Relaxed point defects in MoO3 (P21/m)

Each is one defect in a periodic cell, named by the atoms that it adds and removes. Nearby atoms may have rearranged, and its site needn't be the most stable one. Unless it was free, the lattice is the bulk crystal's, which may come from another functional.

One interstitial Co atom (CoMo18O54, charge +3, atomic moments summing to 1.9 μB), loosely relaxed in r2SCAN+rVV10:
73
Lattice="-5.5632 3.6768 6.8799 -6.1545 -3.6768 -6.8778 -1.6573 -7.3537 6.8792" pbc="T T T"
O -6.035 -2.767 -3.779
O -7.927 -4.593 -3.109
Mo -8.107 -4.595 -1.457
Mo -4.2 -4.609 -1.455
Mo -8.111 -0.925 -1.475
Mo -4.207 -0.93 -1.449
O -9.842 -0.914 -1.269
O -5.933 -0.908 -1.26
O -2.011 -0.903 -1.273
O -5.924 -4.613 -1.221
O -7.814 -6.456 -0.903
O -7.808 -2.757 -0.893
O -3.904 -2.759 -0.898
O -7.788 -8.292 0.909
O -7.831 -4.653 0.936
O -11.727 -0.882 0.904
O -3.93 -0.906 0.923
O -3.872 -4.581 0.951
O -7.76 -0.953 0.967
O -9.665 -2.722 1.245
O -9.666 -6.476 1.258
O -5.761 -6.438 1.272
O -5.769 -2.808 1.271
O -1.865 -2.726 1.265
Mo -7.556 -10.118 1.453
Mo -7.549 -6.471 1.458
Mo -3.813 -6.332 1.512
Mo -7.493 -2.843 1.474
Mo -11.39 -2.717 1.45
Mo -3.584 -2.718 1.477
Mo -7.737 0.784 1.519
O -7.694 -6.481 3.105
O -7.676 -2.803 3.122
O -11.559 -2.746 3.101
O -3.765 -2.743 3.128
O -3.754 0.836 3.138
O -3.823 -6.308 3.163
O -7.721 0.787 3.168
O -9.618 -8.277 3.75
O -1.802 -4.57 3.743
O -5.678 -8.277 3.774
O -9.523 -4.604 3.787
O -5.832 -4.602 3.773
O -9.626 -0.939 3.77
O -5.712 -0.929 3.766
Mo -9.761 -4.604 5.428
Mo -5.748 -4.591 5.42
Mo -1.94 -4.588 5.394
Mo -5.859 -0.906 5.42
Mo -5.857 2.767 5.368
O -11.494 -4.601 5.6
O -3.71 -4.6 5.605
O -7.586 -0.938 5.642
O -3.681 -0.929 5.621
O -1.659 -6.423 5.935
O -7.546 -4.596 5.893
O -5.566 0.938 5.94
O -9.478 -6.438 6.013
O -5.553 -6.417 6
O -9.473 -2.776 6.021
O -5.547 -2.773 6.001
O -5.548 -0.888 7.794
O -9.431 -4.6 7.899
Co -7.525 -4.579 7.874
O -5.645 -4.582 7.902
O -11.32 -6.441 8.147
O -7.475 -6.358 8.143
O -3.52 -6.395 8.136
O -7.459 -2.796 8.146
Mo -5.238 -6.495 8.368
Mo -5.226 -2.652 8.358
O -5.398 -2.635 10.009
O -7.386 -4.585 10.569

One interstitial Co atom (CoMo18O54, charge +1, atomic moments summing to 2 μB), loosely relaxed in r2SCAN+rVV10:
73
Lattice="-5.5632 3.6768 6.8799 -6.1545 -3.6768 -6.8778 -1.6573 -7.3537 6.8792" pbc="T T T"
O -5.977 -2.73 -3.77
O -7.968 -4.601 -3.136
Mo -8.127 -4.614 -1.479
Mo -4.224 -4.587 -1.477
Mo -8.148 -0.957 -1.5
O -5.95 -4.598 -1.273
O -9.88 -0.942 -1.315
O -5.982 -0.919 -1.284
Mo -4.26 -0.912 -1.324
O -2.024 -0.918 -1.153
O -7.814 -6.445 -0.925
O -7.83 -2.774 -0.95
O -3.93 -2.754 -0.898
O -7.819 -0.972 0.838
O -3.913 -0.907 0.849
O -7.804 -8.28 0.898
O -7.796 -4.617 0.897
O -3.897 -4.565 0.877
O -11.687 -0.919 0.899
O -5.761 -6.444 1.216
O -9.675 -2.779 1.246
O -5.772 -2.757 1.229
O -9.662 -6.426 1.27
O -1.867 -2.736 1.253
Mo -7.488 -6.453 1.442
Mo -7.5 -2.801 1.433
Mo -3.594 -2.746 1.44
Mo -7.487 -10.106 1.45
Mo -11.4 -2.767 1.454
O -7.686 0.77 3.037
O -7.633 -6.474 3.101
O -3.779 -6.305 3.053
O -11.569 -2.764 3.109
O -7.67 -2.762 3.088
O -3.784 -2.745 3.092
O -3.817 0.933 3.071
O -9.618 -8.297 3.727
O -9.623 -0.914 3.75
O -9.597 -4.616 3.754
O -5.714 -4.587 3.776
O -1.804 -4.588 3.767
O -5.695 -0.914 3.776
O -5.587 -8.271 3.867
Mo -9.778 -4.607 5.406
Mo -5.88 -4.581 5.43
Mo -1.972 -4.593 5.422
Mo -5.875 -0.918 5.429
Mo -5.858 2.759 5.508
O -11.501 -4.602 5.6
O -7.612 -4.603 5.632
O -3.7 -4.609 5.63
O -7.608 -0.911 5.618
O -3.698 -0.937 5.62
O -9.499 -6.466 5.954
O -5.579 -6.424 5.997
O -1.65 -6.438 5.974
O -9.479 -2.753 5.962
O -5.573 -2.755 5.968
O -5.564 0.916 5.99
O -9.471 -4.613 7.756
O -5.545 -4.588 7.777
O -5.563 -0.921 7.791
O -7.423 -6.461 8.039
O -11.326 -6.433 8.103
O -7.42 -2.751 8.051
Mo -9.142 -6.519 8.194
O -3.508 -6.447 8.15
Mo -9.137 -2.713 8.209
Mo -5.236 -6.408 8.302
Mo -5.235 -2.749 8.317
Co -9.401 -4.6 9.914
O -5.458 -2.779 9.968
O -7.505 -4.606 10.674

One interstitial Co atom (CoMo18O54, charge -1, atomic moments summing to 2 μB), loosely relaxed in r2SCAN+rVV10:
73
Lattice="-5.5632 3.6768 6.8799 -6.1545 -3.6768 -6.8778 -1.6573 -7.3537 6.8792" pbc="T T T"
O -6.014 -2.786 -3.782
O -7.899 -4.645 -3.101
Mo -8.092 -0.913 -1.461
Mo -4.192 -0.91 -1.465
Mo -8.089 -4.608 -1.446
Mo -4.174 -4.607 -1.446
O -9.83 -0.915 -1.303
O -5.922 -0.913 -1.285
O -2.011 -0.915 -1.292
O -5.907 -4.612 -1.237
O -7.803 -2.756 -0.958
O -3.892 -2.756 -0.967
O -7.825 -6.445 -0.89
O -11.638 -0.927 0.792
O -7.77 -8.289 0.939
O -7.786 -4.587 0.875
O -3.855 -4.569 0.873
O -7.717 -0.955 0.859
O -3.916 -0.939 0.857
O -5.739 -2.786 1.233
O -9.631 -2.736 1.212
O -1.872 -2.704 1.218
O -9.75 -6.421 1.269
O -5.834 -6.404 1.288
Mo -7.589 -10.113 1.441
Mo -7.504 -2.788 1.429
Mo -3.607 -2.759 1.439
Mo -11.385 -2.73 1.397
Mo -7.857 -6.443 1.474
Mo -4.055 -6.371 1.501
O -7.734 -6.431 3.128
O -7.663 -2.769 3.086
O -3.752 -2.768 3.099
O -11.548 -2.719 3.056
O -3.708 0.797 3.134
O -3.886 -6.306 3.158
O -7.758 0.767 3.181
O -9.579 -8.261 3.759
O -5.674 -8.247 3.754
O -9.543 -4.552 3.806
O -5.758 -4.561 3.785
O -1.786 -4.543 3.761
O -9.597 -0.992 3.777
O -5.684 -0.985 3.761
Mo -5.819 -4.587 5.444
Mo -1.94 -4.592 5.416
Mo -5.837 -0.937 5.418
Mo -5.843 2.759 5.423
Mo -9.734 -4.589 5.456
O -11.471 -4.583 5.638
O -3.691 -4.607 5.629
O -7.578 -0.937 5.621
O -3.673 -0.931 5.605
O -7.558 -4.607 5.748
O -1.631 -6.421 5.92
O -5.54 0.91 5.898
O -9.472 -6.426 5.975
O -5.547 -6.437 5.975
O -9.464 -2.767 6.024
O -5.556 -2.773 5.999
O -5.531 -0.867 7.759
O -9.419 -4.57 7.936
O -5.517 -4.636 7.913
O -11.297 -6.457 8.134
O -3.502 -6.491 8.118
O -7.46 -6.427 8.178
O -7.427 -2.731 8.193
Mo -5.261 -6.509 8.35
Mo -9.387 -6.517 8.401
Mo -5.473 -2.681 8.41
Co -7.434 -4.575 8.697
O -5.392 -2.614 10.07
O -7.367 -4.597 10.562

One interstitial Co atom (CoMo18O54, atomic moments summing to 1 μB), loosely relaxed in r2SCAN+rVV10:
73
Lattice="-5.5632 3.6768 6.8799 -6.1545 -3.6768 -6.8778 -1.6573 -7.3537 6.8792" pbc="T T T"
O -5.985 -2.71 -3.76
O -7.95 -4.578 -3.094
Mo -8.14 -0.94 -1.468
Mo -8.117 -4.598 -1.437
Mo -4.219 -4.587 -1.449
O -9.877 -0.94 -1.3
O -5.962 -0.932 -1.258
Mo -4.24 -0.922 -1.292
O -5.948 -4.585 -1.242
O -2.012 -0.917 -1.122
O -7.808 -6.439 -0.911
O -7.827 -2.762 -0.9
O -3.907 -2.764 -0.859
O -7.805 -8.266 0.896
O -7.773 -4.6 0.916
O -3.892 -4.592 0.936
O -11.668 -0.906 0.938
O -7.827 -0.934 0.879
O -3.902 -0.916 0.881
O -5.746 -6.483 1.235
O -9.669 -6.428 1.272
O -9.683 -2.779 1.273
O -5.764 -2.736 1.252
O -1.855 -2.744 1.274
Mo -7.48 -6.429 1.442
Mo -7.495 -2.732 1.449
Mo -7.486 -10.085 1.462
Mo -11.409 -2.768 1.478
Mo -3.591 -2.798 1.464
O -7.632 -6.471 3.1
O -3.752 -6.448 3.113
O -11.574 -2.758 3.136
O -7.664 -2.717 3.107
O -3.772 -2.744 3.12
O -7.654 0.882 3.097
O -3.807 0.938 3.09
O -9.565 -4.607 3.689
O -9.598 -8.317 3.758
O -5.647 -4.6 3.759
O -1.818 -4.598 3.763
O -9.618 -0.865 3.776
O -5.685 -0.899 3.798
O -5.574 -8.294 3.887
Mo -9.779 -4.599 5.349
Mo -5.859 -4.589 5.411
Mo -1.961 -4.592 5.422
O -11.507 -4.599 5.534
O -7.588 -4.602 5.541
Mo -5.869 -0.918 5.45
Mo -5.84 2.757 5.541
O -3.685 -4.605 5.642
O -7.599 -0.91 5.636
O -3.69 -0.928 5.649
O -9.494 -6.463 5.889
O -9.478 -2.746 5.899
O -5.566 -6.425 5.99
O -1.638 -6.428 5.99
O -5.564 -2.758 5.969
O -5.555 0.914 6.021
O -9.412 -4.609 7.483
O -5.529 -4.597 7.767
O -5.56 -0.927 7.808
O -11.316 -6.374 8.132
O -7.414 -6.41 8.058
O -7.415 -2.801 8.07
Mo -9.143 -6.391 8.215
O -3.512 -6.438 8.159
Mo -9.142 -2.833 8.231
Mo -5.247 -6.426 8.317
Mo -5.246 -2.765 8.323
Co -9.418 -4.621 10.031
O -5.452 -2.806 9.977
O -7.534 -4.615 10.71

One interstitial Co atom (CoMo18O54, charge +2, atomic moments summing to 2.9 μB), loosely relaxed in r2SCAN+rVV10:
73
Lattice="-5.5632 3.6768 6.8799 -6.1545 -3.6768 -6.8778 -1.6573 -7.3537 6.8792" pbc="T T T"
O -5.975 -2.743 -3.763
O -7.986 -4.561 -3.104
Mo -8.129 -0.941 -1.48
Mo -8.134 -4.58 -1.447
Mo -4.24 -4.616 -1.435
Mo -4.238 -0.962 -1.446
O -5.965 -4.607 -1.26
O -5.963 -0.924 -1.284
O -9.851 -0.941 -1.235
O -2.036 -0.912 -1.169
O -7.826 -6.426 -0.902
O -7.814 -2.758 -0.899
O -3.918 -2.774 -0.899
O -7.79 -8.277 0.917
O -7.797 -4.596 0.938
O -3.9 -4.604 0.937
O -11.69 -0.894 0.909
O -7.822 -0.915 0.893
O -3.869 -0.913 0.855
O -5.772 -2.723 1.225
O -9.679 -6.444 1.287
O -5.764 -6.443 1.265
O -9.679 -2.754 1.293
O -1.867 -2.755 1.288
Mo -7.495 -10.076 1.464
Mo -7.489 -6.429 1.471
Mo -11.402 -2.755 1.486
Mo -7.495 -2.773 1.454
Mo -3.597 -2.77 1.452
O -3.724 0.911 2.959
O -7.662 -6.451 3.124
O -3.732 -6.477 3.105
O -11.588 -2.733 3.137
O -7.629 -2.742 3.112
O -3.81 -2.716 3.1
O -7.759 0.915 3.052
Co -5.685 0.916 3.094
O -9.636 -8.313 3.743
O -9.62 -4.589 3.739
O -5.667 -8.287 3.787
O -5.682 -4.623 3.754
O -1.805 -4.559 3.756
O -9.587 -0.929 3.795
O -5.709 -0.812 3.892
Mo -9.785 -4.588 5.393
Mo -5.87 -4.608 5.404
Mo -1.96 -4.55 5.411
O -11.512 -4.595 5.608
O -7.594 -4.607 5.594
O -3.688 -4.602 5.622
Mo -5.893 -0.946 5.606
Mo -5.882 2.799 5.589
O -7.607 -0.935 5.733
O -3.703 -0.91 5.673
O -9.495 -6.44 5.953
O -5.564 -6.448 5.988
O -1.652 -6.428 5.962
O -9.477 -2.767 5.971
O -5.563 -2.762 5.968
O -5.595 0.922 6.077
O -5.522 -4.615 7.736
O -9.467 -4.609 7.759
O -5.556 -0.936 7.809
O -11.316 -6.423 8.084
O -7.472 -6.439 8.054
Mo -5.14 -6.446 8.133
O -3.43 -6.436 8.07
O -7.424 -2.796 8.114
Mo -9.305 -6.444 8.219
Mo -9.153 -2.763 8.329
Mo -5.248 -2.786 8.355
O -5.447 -2.814 10.004
O -7.357 -4.701 10.755

One interstitial Co atom (CoMo18O54, charge +4, atomic moments summing to 0.9 μB), loosely relaxed in r2SCAN+rVV10:
73
Lattice="-5.5632 3.6768 6.8799 -6.1545 -3.6768 -6.8778 -1.6573 -7.3537 6.8792" pbc="T T T"
O -6.054 -2.756 -3.777
O -7.933 -4.572 -3.134
Mo -8.113 -4.585 -1.483
Mo -4.21 -4.596 -1.478
Mo -8.123 -0.927 -1.496
Mo -4.23 -0.926 -1.464
O -9.854 -0.893 -1.284
O -5.955 -0.913 -1.281
O -2.013 -0.893 -1.282
O -5.933 -4.623 -1.217
O -7.817 -6.475 -0.953
O -7.821 -2.758 -0.911
O -3.917 -2.753 -0.91
O -7.815 -8.292 0.888
O -7.82 -4.672 0.93
O -3.855 -4.582 0.945
O -11.711 -0.864 0.905
O -3.962 -0.904 0.925
O -7.763 -0.953 0.954
O -9.683 -6.468 1.224
O -9.665 -2.737 1.222
O -1.862 -2.699 1.249
O -5.767 -6.493 1.259
O -5.764 -2.822 1.263
Mo -11.386 -2.719 1.436
Mo -7.616 -10.112 1.457
Mo -7.586 -6.479 1.453
Mo -3.877 -6.312 1.523
Mo -7.485 -2.843 1.462
Mo -3.579 -2.709 1.472
Mo -7.82 0.775 1.524
O -7.705 -6.499 3.098
O -11.544 -2.766 3.086
O -7.673 -2.786 3.107
O -3.752 -2.753 3.123
O -3.78 0.852 3.131
O -3.842 -6.251 3.172
O -7.748 0.75 3.17
O -9.634 -8.281 3.73
O -1.741 -4.571 3.677
O -9.661 -0.93 3.747
O -5.714 -0.944 3.748
O -5.687 -8.269 3.762
O -9.397 -4.607 3.811
O -5.833 -4.596 3.809
Mo -1.724 -4.592 5.326
Mo -5.866 2.746 5.33
Mo -9.678 -4.6 5.439
Mo -5.466 -4.591 5.42
Mo -5.879 -0.912 5.398
O -11.467 -4.598 5.546
O -3.652 -4.591 5.526
O -7.607 -0.922 5.613
O -3.682 -0.947 5.607
O -1.672 -6.406 5.878
O -5.562 0.937 5.922
O -9.484 -6.433 5.999
O -5.585 -6.419 5.999
O -7.532 -4.597 6.006
O -9.473 -2.773 6.004
O -5.587 -2.769 6.002
Co -7.497 -4.591 7.74
O -5.64 -4.584 7.83
O -5.576 -0.887 7.786
O -9.365 -4.597 7.869
O -11.339 -6.385 8.136
O -3.542 -6.403 8.122
O -7.51 -6.315 8.14
O -7.496 -2.855 8.154
Mo -5.246 -2.644 8.34
Mo -5.269 -6.503 8.364
O -5.394 -2.639 9.992
O -7.412 -4.612 10.533
